Relaxed structures: Fm-3m NaF(100) on Pm-3m BaSnO3(100)

8 cells of NaF(100) on 5 of BaSnO3(100), with [010] along [012]; the film is strained by +1.4% and +1.4% in the plane and −0.2% along its normal. The learned potential PET-MAD placed the film on the substrate, for up to three pairs of terminations. DFT then relaxed up to 6 Å on each side of the interface, with the rest of the substrate held and the rest of the film rigid, and the same atoms of each slab alone.

The interface (25 Ba, 64 F, 64 Na, 75 O and 25 Sn atoms), relaxed in r2SCAN+rVV10:
253
Lattice="4.1233 8.2465 0 -8.2465 4.1233 0 0 0 50.4" pbc="T T F"
O -2.065 2.06 6.652
O -6.188 6.183 6.652
O -2.065 6.183 6.652
O 2.059 6.183 6.652
O -2.065 10.307 6.652
Ba -8.245 4.122 6.777
Ba -4.122 4.122 6.777
Ba 0.001 4.122 6.777
Ba -4.122 8.245 6.777
Ba 0.001 8.245 6.777
Sn -2.063 2.059 8.691
O 0 2.06 8.713
O -6.184 4.122 8.713
O -2.061 4.122 8.713
Sn -6.186 6.183 8.691
O -4.123 6.183 8.713
Sn -2.063 6.183 8.691
O 0 6.183 8.713
Sn 2.061 6.183 8.691
O -6.184 8.245 8.713
O -2.061 8.245 8.713
O 2.062 8.245 8.713
O -4.123 10.307 8.713
Sn -2.063 10.306 8.691
O 0 10.307 8.713
O -2.063 2.062 10.762
Ba -4.126 4.12 10.791
Ba -0.003 4.12 10.791
O -6.186 6.185 10.762
O -2.063 6.185 10.762
O 2.061 6.185 10.762
Ba -4.126 8.244 10.791
Ba -0.002 8.244 10.791
Ba 4.121 8.244 10.791
O -2.063 10.309 10.762
O -4.123 2.062 12.825
Sn -2.062 2.062 12.825
O 0 2.062 12.825
O -6.185 4.123 12.825
O -2.062 4.123 12.825
O 2.062 4.123 12.825
Sn -6.185 6.185 12.825
O -4.123 6.185 12.825
Sn -2.062 6.185 12.825
O 0 6.185 12.825
Sn 2.062 6.185 12.825
O -2.062 8.247 12.825
O 2.062 8.246 12.825
O -4.123 10.308 12.825
Sn -2.062 10.308 12.825
Ba 0 0 14.887
O -2.062 2.062 14.887
Ba -4.123 4.123 14.887
Ba 0 4.123 14.887
O -6.185 6.185 14.887
O -2.062 6.185 14.887
O 2.062 6.185 14.887
Ba -4.123 8.246 14.887
Ba 0 8.246 14.887
O -2.062 10.308 14.887
O -4.123 2.062 16.949
Sn -2.062 2.062 16.949
O 0 2.062 16.949
O -6.185 4.123 16.949
O -2.062 4.123 16.949
O 2.062 4.123 16.949
Sn -6.185 6.185 16.949
O -4.123 6.185 16.949
Sn -2.062 6.185 16.949
O 0 6.185 16.949
Sn 2.062 6.185 16.949
O -2.062 8.247 16.949
O 2.062 8.246 16.949
O -4.123 10.308 16.949
Sn -2.062 10.308 16.949
Ba 0 0 19.01
O -2.062 2.062 19.01
Ba -4.123 4.123 19.01
Ba 0 4.123 19.01
O -6.185 6.185 19.01
O -2.062 6.185 19.01
O 2.062 6.185 19.01
Ba -4.123 8.246 19.01
Ba 0 8.246 19.01
O -2.062 10.308 19.01
O -2.061 4.124 21.019
O -4.123 10.309 21.019
Sn -2.059 2.074 21.067
O 0.003 2.055 21.073
O -6.177 4.126 21.074
O 2.055 4.122 21.073
Sn -6.184 6.185 21.054
O -4.125 6.193 21.074
Sn -2.063 6.175 21.067
O 0.008 6.184 21.092
Sn 2.073 6.183 21.067
O -2.062 8.24 21.091
O 2.063 8.255 21.092
Sn -2.072 10.311 21.067
O -0.007 10.31 21.092
O -2.042 2.164 23.126
O -2.079 6.087 23.126
O -6.185 6.186 23.11
O 2.163 6.167 23.126
Ba 0.001 8.248 23.108
O -2.161 10.327 23.126
Ba -0.008 0.015 23.17
Ba -4.136 4.116 23.17
Ba 0.015 4.133 23.17
Ba -4.114 8.234 23.171
Sn -6.184 6.186 25.106
O 0.054 6.238 25.087
O -2.01 8.195 25.091
O 2.01 8.301 25.084
O -0.051 10.258 25.087
O -0.003 1.942 25.229
Sn -2.107 2.092 25.162
O -6.062 4.121 25.229
O 1.942 4.128 25.229
Sn -2.013 6.157 25.162
Sn 2.092 6.233 25.163
O -4.119 6.308 25.228
Sn -2.09 10.263 25.162
O -2.061 4.125 25.336
O -4.122 10.31 25.336
Na 0.001 8.25 26.665
F -2.587 1.972 27.265
F -1.533 6.284 27.266
F 1.969 6.72 27.265
F -1.966 9.789 27.266
Na -0.669 0.953 27.544
Na -5.063 3.463 27.53
Na 0.945 4.808 27.55
Na -3.451 7.316 27.524
Na -2.06 4.129 27.754
Na -4.121 10.319 27.755
F -0.008 2.997 28.029
F -7.106 4.124 28.028
F -4.111 5.27 28.027
F -5.256 8.268 28.03
Na -6.181 6.196 28.172
F -1.052 0.951 30.025
Na -3.048 2.02 29.994
F -5.061 3.079 30.026
F -2.059 4.133 30.049
F 0.942 5.188 30.024
Na -1.074 6.247 29.99
Na 2.013 7.183 29.996
F -3.067 7.316 30.028
F 0.002 8.256 29.956
Na -2.008 9.331 29.992
F -4.121 10.319 30.05
Na -0.032 3.074 30.174
Na -7.184 4.099 30.173
Na -4.087 5.193 30.172
Na -5.177 8.29 30.174
F -6.183 6.196 30.294
Na -1.038 1.014 32.343
F -3.075 2.061 32.325
Na -5.124 3.095 32.343
Na 1.004 5.174 32.342
F -1.044 6.207 32.324
F 2.052 7.212 32.325
Na -3.081 7.255 32.343
Na 0.001 8.257 32.307
F -2.048 9.304 32.325
F -0.017 3.097 32.397
F -7.207 4.116 32.397
Na -2.06 4.135 32.355
F -4.102 5.172 32.396
Na -6.183 6.196 32.447
F -5.159 8.277 32.397
Na -4.121 10.32 32.355
F -1.029 1.042 34.641
Na -3.09 2.073 34.641
F -5.152 3.104 34.641
Na 0.002 3.104 34.641
Na -7.214 4.135 34.641
F -2.06 4.135 34.641
Na -4.121 5.165 34.641
F 1.033 5.165 34.641
F -6.183 6.196 34.641
Na -1.029 6.196 34.641
F -3.09 7.227 34.641
Na 2.064 7.227 34.641
Na -5.152 8.258 34.641
F 0.002 8.258 34.641
Na -2.06 9.289 34.641
F -4.121 10.32 34.641
Na -1.029 1.042 36.908
F -3.09 2.073 36.908
Na -5.152 3.104 36.908
F 0.002 3.104 36.908
F -7.214 4.135 36.908
Na -2.06 4.135 36.908
F -4.121 5.165 36.908
Na 1.033 5.165 36.908
Na -6.183 6.196 36.908
F -1.029 6.196 36.908
Na -3.09 7.227 36.908
F 2.064 7.227 36.908
F -5.152 8.258 36.908
Na 0.002 8.258 36.908
F -2.06 9.289 36.908
Na -4.121 10.32 36.908
F -1.029 1.042 39.175
Na -3.09 2.073 39.175
F -5.152 3.104 39.175
Na 0.002 3.104 39.175
Na -7.214 4.135 39.175
F -2.06 4.135 39.175
Na -4.121 5.165 39.175
F 1.033 5.165 39.175
F -6.183 6.196 39.175
Na -1.029 6.196 39.175
F -3.09 7.227 39.175
Na 2.064 7.227 39.175
Na -5.152 8.258 39.175
F 0.002 8.258 39.175
Na -2.06 9.289 39.175
F -4.121 10.32 39.175
Na -1.022 1.046 41.459
F -3.084 2.077 41.454
Na -5.146 3.107 41.459
F 0.009 3.108 41.454
F -7.207 4.139 41.454
Na -2.053 4.138 41.459
F -4.115 5.17 41.454
Na 1.039 5.169 41.459
Na -6.176 6.2 41.459
F -1.022 6.201 41.454
Na -3.084 7.231 41.459
F 2.07 7.231 41.454
F -5.146 8.262 41.454
Na 0.008 8.261 41.459
F -2.053 9.293 41.454
Na -4.115 10.323 41.459
Na -3.09 2.072 43.724
Na 0.003 3.103 43.724
Na -7.213 4.133 43.724
Na -4.12 5.164 43.724
Na -1.028 6.195 43.724
Na 2.065 7.226 43.724
Na -5.151 8.257 43.724
Na -2.059 9.287 43.724
F -1.027 1.042 43.757
F -5.15 3.104 43.757
F -2.058 4.135 43.757
F 1.034 5.166 43.757
F -6.181 6.196 43.757
F -3.089 7.227 43.757
F 0.004 8.258 43.757
F -4.12 10.32 43.757

The strained slab of Fm-3m NaF(100) alone (64 F and 64 Na atoms), relaxed in r2SCAN+rVV10:
128
Lattice="4.1233 8.2465 0 -8.2465 4.1233 0 0 0 30.24" pbc="T T F"
F -3.09 2.073 7.146
F 0.002 3.105 7.145
F -7.212 4.137 7.145
F -4.119 5.166 7.146
F -1.028 6.197 7.145
F 2.065 7.228 7.145
F -5.152 8.258 7.145
F -2.06 9.29 7.145
Na -1.028 1.042 7.162
Na -5.151 3.104 7.162
Na -2.06 4.134 7.162
Na 1.033 5.166 7.161
Na -6.182 6.196 7.163
Na -3.09 7.226 7.163
Na 0.002 8.257 7.162
Na -4.121 10.32 7.162
F -1.028 1.042 9.436
Na -3.09 2.071 9.433
F -5.152 3.105 9.436
Na 0.002 3.105 9.431
Na -7.212 4.136 9.431
F -2.059 4.135 9.435
Na -4.12 5.166 9.432
F 1.033 5.167 9.435
F -6.183 6.198 9.435
Na -1.03 6.197 9.431
F -3.09 7.228 9.435
Na 2.063 7.228 9.431
Na -5.152 8.26 9.431
F 0.001 8.259 9.435
Na -2.06 9.29 9.431
F -4.12 10.321 9.435
Na -1.03 1.043 11.716
F -3.092 2.074 11.715
Na -5.154 3.104 11.715
F 0.001 3.105 11.715
F -7.214 4.136 11.716
Na -2.061 4.134 11.716
F -4.122 5.167 11.714
Na 1.032 5.165 11.715
Na -6.185 6.198 11.715
F -1.03 6.197 11.715
Na -3.092 7.227 11.715
F 2.062 7.228 11.714
F -5.153 8.259 11.715
Na -0.001 8.257 11.716
F -2.061 9.289 11.715
Na -4.123 10.32 11.715
F -1.029 1.043 13.995
Na -3.091 2.074 13.995
F -5.153 3.105 13.995
Na 0.002 3.105 13.995
Na -7.214 4.136 13.995
F -2.06 4.136 13.995
Na -4.122 5.167 13.995
F 1.032 5.167 13.995
F -6.183 6.197 13.995
Na -1.029 6.197 13.995
F -3.091 7.228 13.995
Na 2.063 7.228 13.995
Na -5.152 8.259 13.995
F 0.002 8.259 13.995
Na -2.06 9.29 13.995
F -4.122 10.321 13.995
Na -1.029 1.043 16.262
F -3.091 2.074 16.262
Na -5.153 3.105 16.262
F 0.002 3.105 16.262
F -7.214 4.136 16.262
Na -2.06 4.136 16.262
F -4.122 5.167 16.262
Na 1.032 5.167 16.262
Na -6.183 6.197 16.262
F -1.029 6.197 16.262
Na -3.091 7.228 16.262
F 2.063 7.228 16.262
F -5.152 8.259 16.262
Na 0.002 8.259 16.262
F -2.06 9.29 16.262
Na -4.122 10.321 16.262
F -1.029 1.043 18.529
Na -3.091 2.074 18.529
F -5.153 3.105 18.529
Na 0.002 3.105 18.529
Na -7.214 4.136 18.529
F -2.06 4.136 18.529
Na -4.122 5.167 18.529
F 1.032 5.167 18.529
F -6.183 6.197 18.529
Na -1.029 6.197 18.529
F -3.091 7.228 18.529
Na 2.063 7.228 18.529
Na -5.152 8.259 18.529
F 0.002 8.259 18.529
Na -2.06 9.29 18.529
F -4.122 10.321 18.529
Na -1.023 1.047 20.812
F -3.084 2.079 20.808
Na -5.146 3.109 20.812
F 0.008 3.109 20.808
F -7.208 4.14 20.808
Na -2.054 4.139 20.812
F -4.115 5.171 20.808
Na 1.039 5.17 20.812
Na -6.177 6.201 20.812
F -1.023 6.202 20.808
Na -3.085 7.232 20.812
F 2.07 7.232 20.808
F -5.146 8.263 20.808
Na 0.008 8.263 20.812
F -2.054 9.294 20.808
Na -4.115 10.324 20.812
F -1.028 1.043 23.111
Na -3.09 2.073 23.078
F -5.151 3.105 23.111
Na 0.002 3.104 23.078
Na -7.213 4.135 23.078
F -2.059 4.136 23.111
Na -4.121 5.165 23.078
F 1.034 5.167 23.111
F -6.182 6.197 23.111
Na -1.028 6.196 23.078
F -3.089 7.228 23.111
Na 2.064 7.227 23.078
Na -5.152 8.258 23.078
F 0.003 8.259 23.111
Na -2.059 9.289 23.078
F -4.12 10.321 23.111

The interface (25 Ba, 64 F, 64 Na, 75 O and 25 Sn atoms), relaxed in r2SCAN+rVV10:
253
Lattice="4.1233 8.2465 0 -8.2465 4.1233 0 0 0 50.4" pbc="T T F"
O -0.001 2.059 6.643
O -6.182 4.122 6.643
O -2.059 4.122 6.643
O -4.124 6.182 6.643
O -0.001 6.182 6.643
O -6.182 8.245 6.643
O -2.059 8.245 6.643
O 2.064 8.245 6.643
O -4.124 10.306 6.643
O -0.001 10.306 6.643
Sn -2.063 2.06 6.661
Sn -6.187 6.184 6.661
Sn -2.063 6.184 6.661
Sn 2.06 6.184 6.661
Sn -2.063 10.307 6.661
Ba -4.125 4.12 8.634
Ba -0.002 4.12 8.634
Ba -4.125 8.243 8.634
Ba -0.002 8.243 8.634
Ba 4.122 8.243 8.634
O -2.062 2.061 8.687
O -6.185 6.184 8.687
O -2.062 6.184 8.687
O 2.062 6.184 8.687
O -2.062 10.307 8.687
O -4.123 2.061 10.743
Sn -2.061 2.06 10.749
O 0.001 2.061 10.743
O -6.183 4.122 10.744
O -2.059 4.122 10.744
Sn -6.184 6.183 10.749
O -4.123 6.184 10.743
Sn -2.061 6.183 10.749
O 0.001 6.184 10.743
Sn 2.062 6.183 10.749
O -6.183 8.245 10.744
O -2.059 8.245 10.744
O 2.064 8.245 10.744
O -4.122 10.308 10.743
Sn -2.061 10.306 10.749
Ba 0 0 12.804
O -2.062 2.062 12.804
Ba -4.123 4.123 12.804
Ba 0 4.123 12.804
O -6.185 6.185 12.804
O -2.062 6.185 12.804
O 2.062 6.185 12.804
Ba -4.123 8.246 12.804
Ba 0 8.246 12.804
O -2.062 10.308 12.804
O -4.123 2.062 14.866
Sn -2.062 2.062 14.866
O 0 2.062 14.866
O -6.185 4.123 14.866
O -2.062 4.123 14.866
O 2.062 4.123 14.866
Sn -6.185 6.185 14.866
O -4.123 6.185 14.866
Sn -2.062 6.185 14.866
O 0 6.185 14.866
Sn 2.062 6.185 14.866
O -2.062 8.247 14.866
O 2.062 8.246 14.866
O -4.123 10.308 14.866
Sn -2.062 10.308 14.866
Ba 0 0 16.927
O -2.062 2.062 16.927
Ba -4.123 4.123 16.927
Ba 0 4.123 16.927
O -6.185 6.185 16.927
O -2.062 6.185 16.927
O 2.062 6.185 16.927
Ba -4.123 8.246 16.927
Ba 0 8.246 16.927
O -2.062 10.308 16.927
O -4.123 2.062 18.989
Sn -2.062 2.062 18.989
O 0 2.062 18.989
O -6.185 4.123 18.989
O -2.062 4.123 18.989
O 2.062 4.123 18.989
Sn -6.185 6.185 18.989
O -4.123 6.185 18.989
Sn -2.062 6.185 18.989
O 0 6.185 18.989
Sn 2.062 6.185 18.989
O -2.062 8.247 18.989
O 2.062 8.246 18.989
O -4.123 10.308 18.989
Sn -2.062 10.308 18.989
O -2.061 2.062 21.033
Ba -8.242 4.121 21.025
Ba -4.128 4.126 21.024
Ba 0.002 4.128 21.024
Ba -4.123 8.247 21.032
Ba -0.002 8.242 21.025
O -6.18 6.191 21.052
O -2.067 6.191 21.052
O 2.068 6.18 21.052
O -2.067 10.302 21.053
Sn -2.061 2.062 23.098
O -0.006 2.072 23.061
O -6.186 4.123 23.099
O -2.071 4.117 23.059
Sn -6.194 6.195 23.131
O -4.136 6.202 23.114
Sn -2.071 6.177 23.132
O -0.001 6.186 23.099
Sn 2.071 6.194 23.132
O -2.078 8.234 23.118
O -6.169 8.259 23.115
O 2.073 8.254 23.063
O -4.111 10.293 23.118
Sn -2.053 10.298 23.133
O 0.007 10.298 23.061
Ba 0.016 0.049 25.011
Ba -4.136 4.077 25.006
Ba -0.048 4.139 25.006
Ba -4.128 8.244 25.03
Ba 0.048 8.234 25.011
O -2.06 2.065 25.145
O -2.081 6.101 25.175
O -6.264 6.202 25.174
O 2.074 6.266 25.174
O -1.976 10.293 25.175
Na -2.045 2.082 27.488
F -0.004 0.915 27.675
Na 1.244 2.898 27.729
F -4.084 3.261 27.671
F -0.864 4.122 27.672
Na -2.844 5.375 27.708
Na 2.895 7.053 27.746
F 0.913 8.289 27.675
Na -1.202 9.529 27.725
Na -6.164 4.159 27.841
Na 0.033 6.203 27.842
F 2.067 4.982 27.922
F -4.93 6.194 27.908
F -2.004 7.44 27.908
F -3.265 10.37 27.922
Na -4.09 8.28 28.139
Na -0.025 1.014 30.015
F -2.039 2.088 29.971
Na -4.051 3.167 30.01
Na -0.962 4.101 30.011
Na 1.007 8.322 30.014
F 1.072 3.03 30.058
F -6.16 4.155 30.077
Na 2.049 5.13 30.147
F -2.978 5.199 30.052
Na -5.078 6.176 30.139
F 0.026 6.21 30.077
F 3.027 7.227 30.064
Na -1.996 7.29 30.139
F -1.024 9.395 30.057
Na -3.115 10.377 30.147
F -4.095 8.275 30.257
F 0.011 1.043 32.337
Na -2.037 2.089 32.321
F -4.084 3.137 32.335
F -0.99 4.136 32.335
F 1.039 8.288 32.337
Na 1.054 3.089 32.354
Na -6.159 4.152 32.362
Na -3.037 5.18 32.352
F 2.07 5.169 32.389
F -5.116 6.196 32.386
Na 0.025 6.212 32.363
Na 3.087 7.245 32.356
F -2.019 7.255 32.386
Na -4.097 8.274 32.432
Na -1.004 9.335 32.353
F -3.079 10.354 32.389
Na 0.025 1.059 34.644
F -2.036 2.089 34.644
Na -4.098 3.12 34.644
F 1.056 3.12 34.644
F -6.16 4.151 34.644
Na -1.005 4.151 34.644
F -3.067 5.182 34.644
Na 2.087 5.182 34.644
Na -5.129 6.213 34.644
F 0.025 6.213 34.644
Na -2.036 7.244 34.644
F 3.118 7.244 34.644
F -4.098 8.274 34.644
Na 1.056 8.274 34.644
F -1.005 9.305 34.644
Na -3.067 10.336 34.644
F 0.025 1.059 36.911
Na -2.036 2.089 36.911
F -4.098 3.12 36.911
Na 1.056 3.12 36.911
Na -6.16 4.151 36.911
F -1.005 4.151 36.911
Na -3.067 5.182 36.911
F 2.087 5.182 36.911
F -5.129 6.213 36.911
Na 0.025 6.213 36.911
F -2.036 7.244 36.911
Na 3.118 7.244 36.911
Na -4.098 8.274 36.911
F 1.056 8.274 36.911
Na -1.005 9.305 36.911
F -3.067 10.336 36.911
Na 0.025 1.059 39.178
F -2.036 2.089 39.178
Na -4.098 3.12 39.178
F 1.056 3.12 39.178
F -6.16 4.151 39.178
Na -1.005 4.151 39.178
F -3.067 5.182 39.178
Na 2.087 5.182 39.178
Na -5.129 6.213 39.178
F 0.025 6.213 39.178
Na -2.036 7.244 39.178
F 3.118 7.244 39.178
F -4.098 8.274 39.178
Na 1.056 8.274 39.178
F -1.005 9.305 39.178
Na -3.067 10.336 39.178
F 0.032 1.063 41.457
Na -2.03 2.093 41.461
F -4.091 3.124 41.457
Na 1.062 3.124 41.461
Na -6.153 4.155 41.461
F -0.999 4.155 41.457
Na -3.061 5.185 41.461
F 2.094 5.186 41.457
F -5.122 6.217 41.457
Na 0.032 6.216 41.461
F -2.03 7.248 41.457
Na 3.124 7.247 41.461
Na -4.091 8.278 41.461
F 1.063 8.279 41.457
Na -0.999 9.309 41.461
F -3.061 10.34 41.457
Na 0.026 1.057 43.727
Na -4.097 3.119 43.727
Na -1.005 4.15 43.727
Na 2.088 5.181 43.727
Na -5.128 6.211 43.727
Na -2.035 7.242 43.727
Na 1.057 8.273 43.727
Na -3.066 10.335 43.727
F -2.035 2.09 43.76
F 1.058 3.12 43.76
F -6.158 4.151 43.76
F -3.066 5.182 43.76
F 0.027 6.213 43.76
F 3.119 7.244 43.76
F -4.096 8.274 43.76
F -1.004 9.305 43.76
